Relaxed structures from a DFT study of the aqueous cleavage of the Si-Si bond of SiH3-SiH3 (a cluster model of silicon) by HF with H3O⁺; 3 further explicit waters, its parts already together

They can include metastable forms and fragments. Learned potentials proposed many of the starting structures.

The reactants' complex (1 F, 16 H, 4 O and 2 Si atoms, charge +1, singlet), relaxed in B3LYP-D4 in a continuum of water:
23
pbc="F F F"
Si 0.952 2.861 -0.546
Si 2.148 0.888 -0.108
F -0.009 -3.194 -0.089
O -0.61 -1.691 -2.053
O 0.211 -1.916 1.89
O -1.344 0.261 1.571
O -1.693 0.295 -1.121
H 1.808 4.044 -0.263
H 0.531 2.915 -1.97
H -0.257 2.943 0.314
H 2.428 0.768 1.347
H 3.445 0.909 -0.835
H 1.384 -0.306 -0.545
H 0.082 -2.624 0.824
H -0.35 -2.301 -1.29
H 0.215 -1.409 -2.488
H -1.102 -0.795 -1.633
H -0.363 -1.103 1.824
H -0.102 -2.41 2.665
H -0.946 1.09 1.887
H -2.182 0.183 2.056
H -1.602 0.304 -0.131
H -2.645 0.292 -1.308

The products' complex (1 F, 16 H, 4 O and 2 Si atoms, charge +1, singlet), relaxed in B3LYP-D4 in a continuum of water:
23
pbc="F F F"
Si -1.758 1.335 -1.818
Si 1.657 -1.164 -1.732
F -2.006 1.559 -3.435
O -1.328 0.976 0.744
O 1.07 1.569 1.307
O -0.887 -1.626 1.426
O 1.675 -0.768 1.933
H -0.687 2.295 -1.495
H -3.067 1.649 -1.217
H -1.364 -0.081 -1.72
H 1.362 -1.206 -3.186
H 1.579 0.238 -1.258
H 3.023 -1.692 -1.491
H -0.933 -2.24 0.674
H 0.07 1.426 1.063
H -1.314 0.017 0.998
H -2.002 1.397 1.301
H 0.669 -1.997 -1.007
H 1.539 1.819 0.49
H -1.421 -2.035 2.126
H 0.791 -1.202 1.836
H 1.925 -0.872 2.866
H 1.409 0.603 1.594
